Relaxed crystal structures

Cs6AlSb3 (P21/m), relaxed in r2SCAN+rVV10:
{"group": "P2_1/m", "cell": {"a": 10.8, "b": 6.486, "c": 12.664, "beta": 101.1}, "sites": [["Cs", "2e", 0.0429, 0.25, 0.0776], ["Cs", "2e", 0.0517, 0.25, 0.4463], ["Cs", "2e", 0.37, 0.25, 0.9822], ["Cs", "2e", 0.382, 0.25, 0.3261], ["Cs", "2e", 0.3999, 0.25, 0.6347], ["Cs", "2e", 0.7415, 0.25, 0.2151], ["Al", "2e", 0.826, 0.25, 0.721], ["Sb", "2e", 0.0727, 0.25, 0.7677], ["Sb", "2e", 0.6902, 0.25, 0.8762], ["Sb", "2e", 0.7125, 0.25, 0.5182]]}

Li6AlSb3 (Imm2), relaxed in r2SCAN+rVV10:
{"group": "Imm2", "cell": {"a": 4.525, "b": 13.771, "c": 6.603}, "sites": [["Sb", "2a", 0, 0, 0], ["Sb", "4d", 0, 0.3459, 0.9853], ["Al", "2b", 0, 0.5, 0.7383], ["Li", "2b", 0, 0.5, 0.2596], ["Li", "4d", 0, 0.175, 0.2319], ["Li", "4d", 0, 0.1738, 0.7498], ["Li", "2a", 0, 0, 0.51]]}

Li6YSb3 (R-3m), relaxed in r2SCAN+rVV10:
{"group": "R-3m", "cell": {"a": 4.547, "c": 32.788}, "sites": [["Y", "3a", 0, 0, 0], ["Sb", "3b", 0, 0, 0.5], ["Sb", "6c", 0, 0, 0.2793], ["Li", "6c", 0, 0, 0.1077], ["Li", "6c", 0, 0, 0.1936], ["Li", "6c", 0, 0, 0.412]]}

Li6LaSb3 (R-3m), relaxed in r2SCAN+rVV10:
{"group": "R-3m", "cell": {"a": 4.615, "c": 33.713}, "sites": [["La", "3a", 0, 0, 0], ["Sb", "3b", 0, 0, 0.5], ["Sb", "6c", 0, 0, 0.2761], ["Li", "6c", 0, 0, 0.1088], ["Li", "6c", 0, 0, 0.1926], ["Li", "6c", 0, 0, 0.4147]]}

Mg6BiSb3 (P3m1), relaxed in r2SCAN+rVV10:
{"group": "P3m1", "cell": {"a": 4.576, "c": 14.513}, "sites": [["Mg", "1a", 0, 0, 0.999], ["Mg", "1a", 0, 0, 0.5035], ["Bi", "1b", "1/3", "2/3", 0.114], ["Sb", "1b", "1/3", "2/3", 0.6169], ["Mg", "1b", "1/3", "2/3", 0.3215], ["Mg", "1b", "1/3", "2/3", 0.8181], ["Sb", "1c", "2/3", "1/3", 0.3909], ["Sb", "1c", "2/3", "1/3", 0.8868], ["Mg", "1c", "2/3", "1/3", 0.1898], ["Mg", "1c", "2/3", "1/3", 0.6851]]}

Li6LuSb3 (R-3m), relaxed in r2SCAN+rVV10:
{"group": "R-3m", "cell": {"a": 4.521, "c": 32.415}, "sites": [["Lu", "3a", 0, 0, 0], ["Sb", "3b", 0, 0, 0.5], ["Sb", "6c", 0, 0, 0.2808], ["Li", "6c", 0, 0, 0.1072], ["Li", "6c", 0, 0, 0.194], ["Li", "6c", 0, 0, 0.4109]]}

Li6LuSb3 (R-3m), relaxed in r2SCAN:
{"group": "R-3m", "cell": {"a": 4.538, "c": 32.548}, "sites": [["Lu", "3a", 0, 0, 0], ["Sb", "3b", 0, 0, 0.5], ["Sb", "6c", 0, 0, 0.2808], ["Li", "6c", 0, 0, 0.1072], ["Li", "6c", 0, 0, 0.194], ["Li", "6c", 0, 0, 0.411]]}
